Relaxed point defects in InSb2S4I (C2/m)

Each is one defect in a periodic cell, named by the atoms that it adds and removes. Nearby atoms may have rearranged, and its site needn't be the most stable one. Unless it was free, the lattice is the bulk crystal's, which may come from another functional.

S in place of one In atom (I6In5S25Sb12, charge +1), loosely relaxed in r2SCAN+rVV10:
48
Lattice="0 11.7016 0 -10.4067 5.8508 -0.1588 -6.4912 0 10.2149" pbc="T T T"
S -8.37 7.808 0.238
S -8.341 11.711 0.244
S -8.369 15.608 0.236
Sb -6.622 5.867 0.884
Sb -6.612 9.778 0.91
Sb -6.617 13.655 0.903
S -4.543 3.931 1.243
S -4.545 7.783 1.24
S -4.58 11.705 1.234
S -10.935 5.861 1.824
S -10.954 9.719 1.911
S -10.953 13.693 1.914
Sb -2.273 5.864 2.015
Sb -2.201 1.9 2.116
Sb -2.195 9.828 2.12
S -8.396 11.695 3.533
S -8.357 4.172 3.607
S -8.364 7.5 3.605
In -9.954 9.729 4.337
In -9.95 13.648 4.339
S -9.416 5.836 4.417
I -5.222 1.967 4.561
I -5.225 9.744 4.558
I -5.139 5.851 4.692
I -11.829 7.764 5.374
I -11.852 11.683 5.421
I -11.848 15.578 5.385
In -7.191 11.693 5.793
In -6.994 3.829 5.882
In -6.994 7.86 5.875
S -8.672 5.842 6.451
S -8.64 9.68 6.545
S -8.638 13.695 6.546
Sb -14.549 7.781 7.991
Sb -14.586 11.703 7.978
Sb -14.564 15.62 7.985
S -5.891 11.701 8.083
S -5.897 3.924 8.192
S -5.904 7.783 8.193
S -12.414 5.855 8.727
S -12.357 9.736 8.773
S -12.349 13.673 8.769
Sb -10.265 3.86 9.118
Sb -10.254 7.841 9.114
Sb -10.207 11.703 9.127
S -8.501 5.859 9.747
S -8.539 1.958 9.805
S -8.538 9.746 9.805

Sb in place of one I atom (I5In6S24Sb13, charge +2), loosely relaxed in r2SCAN+rVV10:
48
Lattice="0 11.7016 0 -10.4067 5.8508 -0.1588 -6.4912 0 10.2149" pbc="T T T"
S -8.411 7.799 0.306
S -8.403 11.737 0.269
S -8.416 15.62 0.258
Sb -6.687 13.675 0.922
Sb -6.692 5.845 0.951
Sb -6.693 9.769 0.968
S -4.519 3.925 1.239
S -4.556 7.784 1.336
S -4.584 11.731 1.349
S -11.048 9.758 1.478
S -11.017 5.85 1.947
Sb -2.344 1.95 1.994
Sb -2.431 5.828 1.983
S -11.041 13.658 1.956
Sb -2.333 9.759 2.202
S -8.105 4.019 3.439
S -8.074 11.829 3.405
S -8.216 7.845 3.494
In -9.621 9.895 3.482
In -9.589 13.806 4.043
In -9.713 5.861 4.188
I -5.11 2.018 4.734
I -4.963 5.906 4.752
I -5.185 9.802 4.762
I -11.738 15.528 5.364
I -11.817 7.72 5.597
In -7.123 3.923 5.838
In -7.104 7.791 5.812
In -7.104 11.769 5.823
Sb -10.855 10.332 5.911
S -8.638 5.874 6.526
S -8.754 13.618 6.45
S -8.61 9.783 6.791
Sb -14.678 7.826 8.033
Sb -14.679 11.707 7.983
Sb -14.655 15.624 7.984
S -5.996 3.92 8.191
S -5.971 7.822 8.182
S -5.979 11.717 8.19
S -12.393 5.856 8.809
S -12.448 9.758 8.838
S -12.375 13.679 8.78
Sb -10.41 3.905 9.042
Sb -10.272 7.833 9.201
Sb -10.284 11.677 9.228
S -8.605 1.889 9.744
S -8.599 5.916 9.759
S -8.567 9.764 9.928

Sb in place of one I atom (I5In6S24Sb13, charge +4), relaxed in r2SCAN+rVV10:
48
Lattice="0 11.7016 0 -10.4067 5.8508 -0.1588 -6.4912 0 10.2149" pbc="T T T"
S -8.312 7.841 0.17
S -8.394 11.71 0.232
S -8.381 15.646 0.203
Sb -6.612 5.925 0.876
Sb -6.674 9.844 0.878
Sb -6.677 13.769 0.877
S -4.526 3.899 1.195
S -4.509 7.788 1.236
S -4.538 11.716 1.373
S -10.971 9.774 1.72
S -11.019 13.669 1.912
S -11.006 5.894 2.003
Sb -2.381 5.881 1.985
Sb -2.284 2.07 2.08
Sb -2.283 9.774 2.235
S -8.107 3.886 3.447
S -8.17 7.705 3.437
S -8.337 11.669 3.484
In -9.646 9.606 3.921
In -9.679 13.747 4.082
In -9.665 5.738 4.155
I -5.246 1.843 4.692
I -4.913 5.738 4.685
I -5.272 9.725 4.722
I -12.047 8.609 5.295
I -11.791 15.6 5.328
In -6.904 7.537 5.667
In -7.224 11.71 5.833
In -7.202 3.828 5.855
S -8.676 5.882 6.494
S -8.96 9.837 6.545
S -8.852 13.576 6.51
Sb -11.089 11.048 6.962
Sb -14.743 7.745 7.856
Sb -14.659 15.579 7.924
Sb -14.74 11.688 7.964
S -6 7.792 8.113
S -6.012 3.855 8.152
S -6.021 11.668 8.154
S -12.281 5.851 8.722
S -12.414 9.614 8.657
S -12.369 13.688 8.738
Sb -10.426 3.918 8.994
Sb -10.189 7.711 9.115
Sb -9.868 11.733 9.501
S -8.404 1.962 9.808
S -8.525 5.845 9.754
S -8.408 9.766 9.924

Sb in place of one I atom (I5In6S24Sb13, charge -2), loosely relaxed in r2SCAN+rVV10:
48
Lattice="0 11.7016 0 -10.4067 5.8508 -0.1588 -6.4912 0 10.2149" pbc="T T T"
S -8.372 7.785 0.195
S -8.396 11.698 0.188
S -8.374 15.618 0.196
Sb -6.633 5.858 0.913
Sb -6.661 9.762 0.915
Sb -6.675 13.65 0.915
S -4.615 3.841 1.241
S -4.611 7.856 1.234
S -4.579 11.697 1.243
S -11.022 5.849 1.937
S -11.041 9.776 1.881
S -11.048 13.62 1.883
Sb -2.306 1.993 2.11
Sb -2.315 9.714 2.107
Sb -2.219 5.85 2.673
S -8.131 11.692 3.44
S -8.353 3.812 3.503
S -8.358 7.862 3.506
In -9.78 5.833 4.247
In -9.796 9.855 4.335
In -9.798 13.52 4.337
I -5.111 1.98 4.641
I -5.247 5.857 4.584
I -5.112 9.728 4.64
Sb -11.72 11.683 5.255
I -11.791 7.716 5.434
I -11.795 15.644 5.422
In -7.154 3.87 5.796
In -7.16 7.809 5.797
In -7.104 11.687 5.779
S -8.624 5.834 6.53
S -8.539 9.751 6.646
S -8.528 13.621 6.644
Sb -14.586 7.805 7.926
Sb -14.409 11.694 7.949
Sb -14.577 15.574 7.925
S -5.84 3.89 8.074
S -5.838 7.796 8.071
S -5.868 11.69 8.092
S -12.409 9.803 8.749
S -12.31 5.847 8.797
S -12.416 13.596 8.757
Sb -10.261 11.684 9.11
Sb -10.151 3.983 9.162
Sb -10.148 7.69 9.154
S -8.531 1.931 9.845
S -8.569 5.84 9.84
S -8.527 9.756 9.848

Sb in place of one I atom (I5In6S24Sb13, charge -4), loosely relaxed in r2SCAN+rVV10:
48
Lattice="0 11.7016 0 -10.4067 5.8508 -0.1588 -6.4912 0 10.2149" pbc="T T T"
S -8.271 7.904 0.141
S -8.53 15.523 0.145
S -8.451 11.636 0.177
Sb -6.272 6.007 0.622
Sb -6.805 13.784 0.832
Sb -6.69 9.906 0.924
S -4.722 3.847 1.094
S -4.542 11.766 1.253
S -4.232 8.135 1.697
S -11.111 13.584 1.833
S -10.799 6.144 1.871
S -10.91 9.845 1.901
Sb -2.103 2.044 2.119
Sb -2.358 9.755 2.078
Sb -2.185 5.818 2.708
S -8.366 3.818 3.453
S -8.107 11.72 3.456
S -8.251 7.949 3.582
In -9.748 5.907 4.146
In -9.824 13.545 4.266
In -9.773 9.907 4.367
I -5.249 5.824 4.544
I -5.112 1.995 4.585
I -5.106 9.753 4.695
Sb -11.726 11.742 5.314
I -11.766 7.795 5.432
I -11.813 15.667 5.356
In -7.199 3.894 5.755
In -7.087 11.706 5.805
In -7.198 7.779 5.895
S -8.746 5.808 6.473
S -8.564 13.636 6.588
S -8.544 9.789 6.685
Sb -14.612 7.829 7.886
Sb -14.607 11.672 7.901
S -5.959 3.841 8.046
Sb -14.539 15.557 7.951
S -6.016 7.524 8.113
S -5.849 11.773 8.101
S -12.67 5.536 8.405
S -12.591 13.578 8.683
S -12.288 9.778 8.836
Sb -10.095 3.786 9.085
Sb -10.204 11.517 9.163
Sb -10.456 7.418 9.543
S -8.465 1.964 9.83
S -8.655 5.663 9.831
S -8.439 9.867 9.874

Sb in place of one I atom (I5In6S24Sb13, charge +3, atomic moments summing to 0.6 μB), relaxed in r2SCAN+rVV10:
48
Lattice="0 11.7016 0 -10.4067 5.8508 -0.1588 -6.4912 0 10.2149" pbc="T T T"
S -8.434 15.611 0.245
S -8.436 7.803 0.253
S -8.463 11.71 0.282
Sb -6.691 5.873 0.913
Sb -6.728 13.693 0.94
Sb -6.747 9.756 0.98
S -4.572 3.912 1.247
S -4.579 7.778 1.281
S -4.655 11.698 1.515
S -11.036 9.748 1.695
S -11.026 13.652 1.833
S -11.013 5.85 1.947
Sb -2.404 5.851 1.983
Sb -2.333 1.957 2.06
Sb -2.326 9.757 2.155
S -8.206 11.665 3.413
S -8.112 3.967 3.468
S -8.168 7.737 3.469
In -9.687 9.667 3.833
In -9.613 13.756 3.938
In -9.778 5.827 4.231
I -5.162 1.967 4.706
I -4.856 5.894 4.69
I -5.144 9.733 4.716
I -11.71 8.062 5.329
I -11.737 15.461 5.328
In -6.898 4.107 5.71
In -7.015 11.693 5.75
In -7.028 7.704 5.754
Sb -10.535 11.352 6.373
S -8.976 13.337 6.419
S -8.615 5.826 6.516
S -8.616 9.825 6.633
Sb -14.643 7.803 7.99
Sb -14.692 11.697 8.033
Sb -14.66 15.607 7.977
S -6.021 3.861 8.122
S -6.011 7.826 8.138
S -5.958 11.719 8.141
S -12.403 5.852 8.768
S -12.405 13.618 8.808
S -12.435 9.777 8.851
Sb -10.37 3.89 9.08
Sb -10.33 7.813 9.134
Sb -10.354 11.676 9.416
S -8.616 1.895 9.782
S -8.611 5.862 9.753
S -8.601 9.774 9.866

Sb in place of one I atom (I5In6S24Sb13, charge -1, atomic moments summing to 0.5 μB), loosely relaxed in r2SCAN+rVV10:
48
Lattice="0 11.7016 0 -10.4067 5.8508 -0.1588 -6.4912 0 10.2149" pbc="T T T"
S -8.374 7.792 0.204
S -8.403 11.696 0.199
S -8.37 15.619 0.199
Sb -6.633 5.862 0.918
Sb -6.666 9.755 0.911
Sb -6.68 13.653 0.907
S -4.6 7.859 1.246
S -4.608 3.847 1.261
S -4.549 11.693 1.26
S -11.021 13.608 1.905
S -11.036 5.85 1.955
S -11.045 9.798 1.959
Sb -2.336 1.983 2.11
Sb -2.334 9.727 2.098
Sb -2.253 5.868 2.613
S -8.12 11.683 3.425
S -8.278 3.888 3.465
S -8.314 7.858 3.501
In -9.758 5.854 4.224
In -9.684 13.568 4.192
In -9.741 9.848 4.314
I -5.237 5.86 4.619
I -5.114 1.974 4.651
I -5.106 9.743 4.657
Sb -11.795 11.642 5.285
I -11.799 7.75 5.426
I -11.757 15.466 5.396
In -7.167 3.865 5.807
In -7.16 7.801 5.815
In -7.082 11.687 5.788
S -8.659 5.824 6.528
S -8.558 9.763 6.627
S -8.612 13.585 6.563
Sb -14.606 7.808 7.93
Sb -14.596 15.584 7.925
Sb -14.443 11.695 7.96
S -5.878 3.878 8.087
S -5.857 7.804 8.092
S -5.89 11.699 8.115
S -12.301 5.853 8.801
S -12.401 9.808 8.753
S -12.415 13.595 8.759
Sb -10.258 11.683 9.119
Sb -10.163 3.988 9.179
Sb -10.157 7.697 9.158
S -8.513 9.75 9.849
S -8.522 1.942 9.856
S -8.561 5.848 9.853

Sb in place of one S atom (I6In6S23Sb13, charge -1), loosely relaxed in r2SCAN+rVV10:
48
Lattice="0 11.7016 0 -10.4067 5.8508 -0.1588 -6.4912 0 10.2149" pbc="T T T"
S -8.369 7.769 0.202
S -8.377 15.637 0.201
S -8.468 11.698 0.259
Sb -6.604 5.852 0.872
Sb -6.694 9.736 0.915
Sb -6.714 13.667 0.919
S -4.536 3.879 1.214
S -4.541 7.822 1.209
S -4.604 11.704 1.276
S -11.026 5.848 1.916
S -11.027 9.717 2.014
S -11.025 13.682 2.012
Sb -2.344 1.948 2.114
Sb -2.344 9.749 2.11
Sb -2.335 5.845 2.171
S -8.259 3.895 3.478
S -8.256 7.816 3.476
S -8.315 11.703 3.519
In -9.743 5.852 4.187
In -9.767 9.728 4.302
In -9.77 13.671 4.304
I -5.151 1.955 4.64
I -5.144 9.764 4.639
I -5.148 5.863 4.681
I -11.768 7.779 5.379
I -11.767 15.61 5.384
I -11.727 11.687 5.498
In -7.111 3.902 5.804
In -7.114 7.808 5.803
In -7.145 11.702 5.819
S -8.633 5.853 6.514
S -8.613 9.737 6.601
S -8.607 13.663 6.6
Sb -14.557 7.784 7.93
Sb -14.559 15.612 7.929
Sb -14.495 11.7 8.016
S -5.87 3.847 8.119
S -5.868 7.846 8.114
S -5.884 11.699 8.108
S -12.335 5.85 8.742
S -12.484 9.822 8.77
S -12.502 13.57 8.774
Sb -10.141 3.887 9.086
Sb -10.151 7.794 9.077
Sb -10.296 11.691 9.151
Sb -8.116 5.843 9.647
S -8.539 1.895 9.843
S -8.544 9.79 9.841

Sb in place of one In atom (I6In5S24Sb13, charge +2), relaxed in r2SCAN+rVV10:
48
Lattice="0 11.7016 0 -10.4067 5.8508 -0.1588 -6.4912 0 10.2149" pbc="T T T"
S -8.357 7.779 0.213
S -8.352 11.7 0.233
S -8.359 15.624 0.218
Sb -6.666 5.847 0.886
Sb -6.63 9.771 0.91
Sb -6.626 13.631 0.911
S -4.488 3.864 1.276
S -4.478 7.836 1.283
S -4.55 11.7 1.255
S -10.992 9.752 1.927
S -11 13.652 1.929
S -10.946 5.85 1.989
Sb -2.338 1.992 2.083
Sb -2.297 5.848 2.085
Sb -2.357 9.696 2.084
S -8.349 4.011 3.508
S -8.348 7.708 3.505
S -8.254 11.707 3.464
In -9.785 9.808 4.242
In -9.785 13.598 4.243
Sb -9.806 5.859 4.283
I -5.165 1.978 4.633
I -5.181 9.75 4.637
I -5.191 5.867 4.696
I -11.773 7.77 5.402
I -11.799 11.689 5.386
I -11.751 15.619 5.398
In -7.09 3.875 5.841
In -7.098 7.837 5.845
In -7.148 11.709 5.804
S -8.699 5.85 6.547
S -8.649 9.741 6.546
S -8.645 13.67 6.546
Sb -14.612 7.796 7.945
Sb -14.591 11.697 7.961
Sb -14.602 15.597 7.951
S -5.904 11.696 8.115
S -5.916 3.899 8.176
S -5.911 7.802 8.174
S -12.296 5.848 8.788
S -12.333 9.75 8.783
S -12.34 13.645 8.782
Sb -10.223 3.879 9.135
Sb -10.218 7.803 9.14
Sb -10.227 11.692 9.119
S -8.485 1.911 9.837
S -8.508 5.84 9.81
S -8.487 9.778 9.842

In in place of one I atom (I5In7S24Sb12, charge +2), loosely relaxed in r2SCAN+rVV10:
48
Lattice="0 11.7016 0 -10.4067 5.8508 -0.1588 -6.4912 0 10.2149" pbc="T T T"
S -8.387 7.79 0.206
S -8.404 11.697 0.219
S -8.377 15.602 0.193
Sb -6.659 5.843 0.886
Sb -6.679 9.727 0.877
Sb -6.693 13.631 0.866
S -4.524 3.909 1.236
S -4.547 7.789 1.229
S -4.552 11.7 1.315
S -11.042 9.75 1.914
S -11.017 13.645 1.853
S -11.005 5.835 1.963
Sb -2.416 5.842 2.027
Sb -2.319 1.948 2.143
Sb -2.301 9.725 2.128
S -8.145 3.998 3.415
S -8.155 7.741 3.423
S -8.313 11.689 3.425
In -9.594 13.779 3.992
In -9.647 9.626 4.08
In -9.727 5.872 4.209
I -5.192 1.958 4.678
I -4.977 5.864 4.748
I -5.183 9.753 4.682
I -11.769 7.886 5.322
I -11.783 15.378 5.304
In -7.123 3.919 5.795
In -7.145 7.795 5.806
In -7.163 11.688 5.781
S -8.744 13.612 6.449
S -8.673 5.834 6.536
S -8.734 9.771 6.48
In -11.444 12.029 6.488
Sb -14.63 7.785 7.93
Sb -14.733 11.685 7.946
Sb -14.642 15.6 7.914
S -5.975 7.807 8.147
S -5.954 11.699 8.124
S -5.977 3.878 8.153
S -12.338 5.849 8.738
S -12.37 9.724 8.749
S -12.378 13.704 8.723
Sb -10.264 3.894 9.089
Sb -10.333 7.787 9.065
Sb -10.049 11.668 9.311
S -8.56 5.847 9.794
S -8.488 9.742 9.836
S -8.481 1.937 9.853

In in place of one I atom (I5In7S24Sb12, charge -2), loosely relaxed in r2SCAN+rVV10:
48
Lattice="0 11.7016 0 -10.4067 5.8508 -0.1588 -6.4912 0 10.2149" pbc="T T T"
S -8.345 11.722 0.234
S -8.374 15.654 0.238
S -8.38 7.801 0.255
Sb -6.667 5.895 0.959
Sb -6.695 9.846 1.035
Sb -6.708 13.648 0.99
S -4.509 3.928 1.24
S -4.514 7.809 1.251
S -4.609 11.727 1.257
S -10.998 13.734 1.551
S -11.006 9.783 1.696
S -11.018 5.885 1.951
Sb -2.246 5.929 1.981
Sb -2.294 2.055 2.077
Sb -2.286 9.768 2.065
S -8.021 11.631 3.394
S -8.362 3.824 3.519
S -8.363 7.81 3.545
In -9.908 13.422 4.099
In -9.797 5.822 4.304
In -9.882 9.871 4.299
I -5.026 5.829 4.643
I -5.11 1.971 4.692
I -5.1 9.705 4.684
I -11.811 15.67 5.447
I -11.832 7.673 5.56
In -11.688 11.725 5.696
In -7.2 3.771 5.802
In -7.128 7.784 5.793
In -7.152 11.645 5.786
S -8.558 5.791 6.581
S -8.619 13.531 6.633
S -8.507 9.695 6.695
Sb -14.353 11.689 7.885
Sb -14.591 15.6 7.95
Sb -14.627 7.803 7.966
S -5.852 3.895 8.08
S -5.789 7.775 8.073
S -5.899 11.694 8.118
S -12.336 5.875 8.823
S -12.408 9.793 8.826
S -12.424 13.65 8.804
Sb -10.284 3.92 9.083
Sb -10.304 7.843 9.082
Sb -10.286 11.72 9.086
S -8.58 5.863 9.715
S -8.58 1.926 9.801
S -8.579 9.834 9.798

In in place of one I atom (I5In7S24Sb12, charge -4), loosely relaxed in r2SCAN+rVV10:
48
Lattice="0 11.7016 0 -10.4067 5.8508 -0.1588 -6.4912 0 10.2149" pbc="T T T"
S -8.361 7.796 0.162
S -8.425 11.727 0.198
S -8.378 15.621 0.169
Sb -6.518 5.912 0.89
Sb -6.808 9.911 0.889
Sb -6.842 13.577 0.874
S -4.572 3.841 1.199
S -4.62 7.878 1.174
S -4.611 11.702 1.24
S -11.147 9.838 1.887
S -11.119 13.611 1.9
S -11.041 5.846 1.952
Sb -2.35 2.063 2.119
Sb -2.31 9.713 2.139
Sb -2.332 5.888 2.722
S -8.361 3.765 3.533
S -8.388 7.901 3.536
S -8.124 11.681 3.522
In -9.764 5.822 4.2
In -9.894 9.861 4.444
In -9.857 13.503 4.435
I -5.273 5.837 4.469
I -5.115 1.953 4.607
I -5.136 9.744 4.606
In -11.818 11.706 5.354
I -11.862 15.699 5.434
I -11.866 7.652 5.482
In -7.148 3.834 5.819
In -7.161 7.818 5.813
In -7.181 11.674 5.833
S -8.648 5.82 6.479
S -8.541 9.711 6.734
S -8.518 13.636 6.741
Sb -13.83 11.704 7.584
Sb -14.672 7.807 7.877
Sb -14.652 15.564 7.89
S -5.764 3.877 7.989
S -5.755 7.804 7.977
S -5.933 11.691 8.1
S -12.394 9.885 8.693
S -12.404 13.555 8.693
S -12.227 5.84 8.776
Sb -10.105 4.028 9.141
Sb -10.101 7.682 9.127
Sb -10.181 11.701 9.158
S -8.514 5.865 9.725
S -8.489 1.942 9.873
S -8.499 9.749 9.883

In in place of one I atom (I5In7S24Sb12, charge +1, atomic moments summing to 0.6 μB), loosely relaxed in r2SCAN+rVV10:
48
Lattice="0 11.7016 0 -10.4067 5.8508 -0.1588 -6.4912 0 10.2149" pbc="T T T"
S -8.39 7.803 0.226
S -8.382 11.714 0.235
S -8.402 15.619 0.24
Sb -6.69 5.871 0.911
Sb -6.666 9.783 0.917
Sb -6.687 13.674 0.939
S -4.534 7.784 1.243
S -4.531 3.918 1.264
S -4.595 11.714 1.307
S -11.022 13.682 1.731
S -11.007 5.852 1.93
S -11.016 9.768 1.886
Sb -2.379 5.901 2.026
Sb -2.318 1.976 2.116
Sb -2.299 9.753 2.077
S -8.157 7.66 3.436
S -8.137 11.614 3.388
S -8.246 3.862 3.469
In -9.585 9.621 4.026
In -9.699 13.553 4
In -9.769 5.796 4.23
I -5.154 1.934 4.703
I -4.994 5.818 4.734
I -5.16 9.702 4.711
I -11.74 7.939 5.319
I -11.826 15.554 5.392
In -7.152 3.87 5.806
In -7.143 7.766 5.822
In -7.127 11.667 5.796
In -11.37 12.254 6.157
S -8.726 9.764 6.452
S -8.666 13.576 6.539
S -8.659 5.818 6.551
Sb -14.633 7.783 7.951
Sb -14.656 11.689 7.953
Sb -14.619 15.595 7.968
S -5.936 11.692 8.144
S -5.947 3.886 8.152
S -5.949 7.794 8.157
S -12.375 5.845 8.769
S -12.36 9.755 8.781
S -12.398 13.679 8.778
Sb -10.29 3.886 9.112
Sb -10.323 7.804 9.077
Sb -10.219 11.698 9.206
S -8.538 1.942 9.834
S -8.578 5.839 9.787
S -8.558 9.77 9.79

In in place of one I atom (I5In7S24Sb12, charge -1, atomic moments summing to 0.6 μB), relaxed in r2SCAN+rVV10:
48
Lattice="0 11.7016 0 -10.4067 5.8508 -0.1588 -6.4912 0 10.2149" pbc="T T T"
S -8.38 7.805 0.241
S -8.351 11.727 0.242
S -8.382 15.646 0.234
Sb -6.674 5.902 0.936
Sb -6.676 9.841 1
Sb -6.701 13.671 0.968
S -4.51 3.925 1.249
S -4.517 7.801 1.251
S -4.6 11.72 1.266
S -10.998 13.696 1.666
S -11.006 9.774 1.753
S -11.012 5.87 1.941
Sb -2.294 5.9 1.998
Sb -2.3 2.022 2.086
Sb -2.285 9.758 2.074
S -7.993 11.631 3.393
S -8.332 3.821 3.506
S -8.329 7.808 3.517
In -9.806 13.411 4.099
In -9.798 9.885 4.211
In -9.78 5.816 4.269
I -5.121 1.974 4.702
I -5.035 5.837 4.663
I -5.102 9.71 4.704
I -11.818 15.57 5.413
I -11.804 7.736 5.451
In -7.192 3.805 5.807
In -7.152 7.796 5.801
In -7.118 11.656 5.806
In -11.681 11.799 5.82
S -8.602 5.805 6.571
S -8.6 9.74 6.617
S -8.635 13.537 6.588
Sb -14.432 11.697 7.907
Sb -14.604 15.6 7.95
Sb -14.634 7.801 7.957
S -5.877 3.888 8.096
S -5.842 7.792 8.096
S -5.914 11.696 8.138
S -12.335 5.866 8.804
S -12.399 9.789 8.809
S -12.419 13.65 8.794
Sb -10.282 3.915 9.095
Sb -10.302 7.835 9.089
Sb -10.272 11.718 9.112
S -8.574 5.856 9.74
S -8.568 1.928 9.81
S -8.566 9.808 9.799

In in place of one I atom (I5In7S24Sb12, charge -3, atomic moments summing to 0.6 μB), loosely relaxed in r2SCAN+rVV10:
48
Lattice="0 11.7016 0 -10.4067 5.8508 -0.1588 -6.4912 0 10.2149" pbc="T T T"
S -8.359 7.809 0.181
S -8.413 11.728 0.201
S -8.367 15.636 0.167
Sb -6.524 5.913 0.896
Sb -6.78 9.891 0.885
Sb -6.829 13.594 0.868
S -4.56 3.852 1.204
S -4.603 7.892 1.193
S -4.579 11.71 1.247
S -11.038 5.866 1.946
S -11.078 13.634 1.897
S -11.143 9.87 1.993
Sb -2.366 2.073 2.103
Sb -2.319 9.757 2.125
Sb -2.323 5.936 2.721
S -8.305 3.807 3.488
S -8.369 7.908 3.54
S -8.145 11.651 3.517
In -9.744 5.838 4.177
In -9.766 13.519 4.242
I -5.255 5.822 4.494
In -9.882 9.838 4.49
I -5.152 1.949 4.619
I -5.124 9.766 4.617
In -11.865 11.67 5.412
I -11.808 15.488 5.4
I -11.876 7.599 5.456
In -7.182 3.816 5.83
In -7.142 7.784 5.816
In -7.169 11.657 5.839
S -8.674 5.807 6.475
S -8.638 13.588 6.631
S -8.525 9.689 6.737
Sb -13.911 11.729 7.653
Sb -14.701 7.824 7.893
Sb -14.651 15.595 7.882
S -5.851 3.85 8.017
S -5.744 7.81 7.992
S -5.95 11.7 8.12
S -12.393 9.895 8.697
S -12.429 13.557 8.689
S -12.223 5.86 8.784
Sb -10.092 4.05 9.145
Sb -10.108 7.699 9.135
Sb -10.182 11.696 9.157
S -8.506 5.888 9.726
S -8.476 1.968 9.864
S -8.486 9.762 9.878

In in place of one S atom (I6In7S23Sb12, charge +1), loosely relaxed in r2SCAN+rVV10:
48
Lattice="0 11.7016 0 -10.4067 5.8508 -0.1588 -6.4912 0 10.2149" pbc="T T T"
S -8.377 7.714 0.303
S -8.327 11.699 0.262
S -8.37 15.667 0.294
In -10.363 5.882 0.695
Sb -6.458 5.839 1.021
Sb -6.545 9.846 0.985
Sb -6.577 13.575 0.97
S -4.538 7.819 1.245
S -4.631 11.697 1.24
S -4.545 3.869 1.256
S -10.955 13.542 1.839
S -10.955 9.863 1.851
Sb -1.931 1.947 2.044
Sb -1.907 9.772 1.972
Sb -2.35 5.856 2.125
S -8.375 4.012 3.521
S -8.361 7.713 3.524
S -8.248 11.715 3.463
In -9.754 9.761 4.195
In -9.762 13.66 4.198
In -9.757 5.867 4.589
I -5.192 5.87 4.713
I -5.192 9.773 4.743
I -5.172 1.948 4.755
I -11.777 11.711 5.329
I -11.813 15.626 5.309
I -11.812 7.806 5.363
In -7.227 11.72 5.825
In -7.136 3.881 5.856
In -7.145 7.845 5.862
S -8.711 9.768 6.543
S -8.712 13.669 6.547
S -8.557 5.855 6.758
Sb -14.64 7.792 8.034
Sb -14.604 11.685 7.984
Sb -14.621 15.578 8.028
S -5.923 3.888 8.213
S -5.916 7.793 8.204
S -6.019 11.692 8.282
S -12.379 5.837 8.803
S -12.438 9.709 8.793
S -12.446 13.679 8.78
Sb -10.309 3.923 9.109
Sb -10.317 7.746 9.089
Sb -10.302 11.685 9.073
S -8.584 1.909 9.738
S -8.576 9.749 9.684
S -8.606 5.841 9.842

In in place of one S atom (I6In7S23Sb12, charge +3), loosely relaxed in r2SCAN+rVV10:
48
Lattice="0 11.7016 0 -10.4067 5.8508 -0.1588 -6.4912 0 10.2149" pbc="T T T"
S -8.375 7.715 0.24
S -8.36 15.667 0.222
S -8.339 11.707 0.255
In -10.548 5.831 0.458
Sb -6.755 5.85 0.976
Sb -6.6 9.87 0.99
Sb -6.623 13.546 0.968
S -4.647 11.697 1.214
S -4.335 3.783 1.347
S -4.329 7.952 1.33
S -11.052 9.767 1.908
S -11.03 13.66 1.899
Sb -2.458 2.154 2.029
Sb -2.41 9.605 1.992
Sb -2.305 5.881 2.153
S -8.355 3.989 3.529
S -8.353 7.712 3.529
S -8.314 11.705 3.456
In -9.781 9.721 4.254
In -9.784 13.676 4.263
In -9.735 5.844 4.58
I -5.144 1.943 4.732
I -5.158 9.775 4.72
I -5.153 5.857 4.771
I -11.77 7.764 5.377
I -11.758 11.691 5.379
I -11.786 15.611 5.355
In -7.116 3.88 5.841
In -7.125 7.823 5.842
In -7.218 11.705 5.766
S -8.647 9.752 6.583
S -8.641 13.655 6.59
S -8.542 5.842 6.776
Sb -14.576 7.828 7.924
Sb -14.572 11.691 7.936
Sb -14.562 15.561 7.905
S -5.897 11.696 8.137
S -5.861 3.872 8.217
S -5.856 7.819 8.201
S -12.372 9.699 8.829
S -12.368 13.703 8.818
S -12.255 5.834 8.909
Sb -10.345 11.702 9.018
Sb -10.205 3.973 9.115
Sb -10.216 7.744 9.092
S -8.529 1.886 9.8
S -8.533 9.79 9.752
S -8.517 5.86 9.867

In in place of one S atom (I6In7S23Sb12, charge +5), relaxed in r2SCAN+rVV10:
48
Lattice="0 11.7016 0 -10.4067 5.8508 -0.1588 -6.4912 0 10.2149" pbc="T T T"
S -8.249 11.711 0.083
In -0.286 5.633 0.166
S -8.425 7.838 0.248
S -8.411 15.6 0.248
Sb -6.7 5.874 0.88
Sb -6.621 9.597 0.906
Sb -6.586 13.875 0.923
S -4.583 3.933 1.097
S -4.573 7.786 1.123
S -4.401 11.69 1.192
S -11.115 5.85 1.574
Sb -2.536 1.847 1.874
Sb -2.492 9.793 1.868
S -11.194 13.433 1.887
S -11.234 9.917 1.972
Sb -2.461 5.884 2.858
S -8.246 11.705 3.438
S -8.242 4.031 3.538
S -8.248 7.69 3.554
In -9.999 5.862 3.833
In -9.643 13.705 4.124
In -9.632 9.715 4.178
I -5.054 1.916 4.624
I -5.041 9.818 4.608
I -5.295 5.85 4.744
I -11.66 7.831 5.237
I -11.632 15.617 5.249
I -11.822 11.719 5.357
In -6.977 3.666 5.745
In -6.944 8.066 5.739
In -7.123 11.72 5.806
S -8.646 9.766 6.527
S -8.67 13.656 6.508
Sb -14.549 11.721 7.781
Sb -14.572 7.749 7.966
Sb -14.598 15.628 7.959
S -5.94 3.964 8.118
S -5.944 7.758 8.101
S -5.908 11.701 8.134
S -12.523 5.877 8.691
S -12.413 9.799 8.739
S -12.433 13.585 8.752
Sb -10.368 3.795 8.886
S -8.697 5.848 8.91
Sb -10.398 7.892 8.919
Sb -10.241 11.682 8.981
S -8.578 9.686 9.64
S -8.583 2.004 9.651
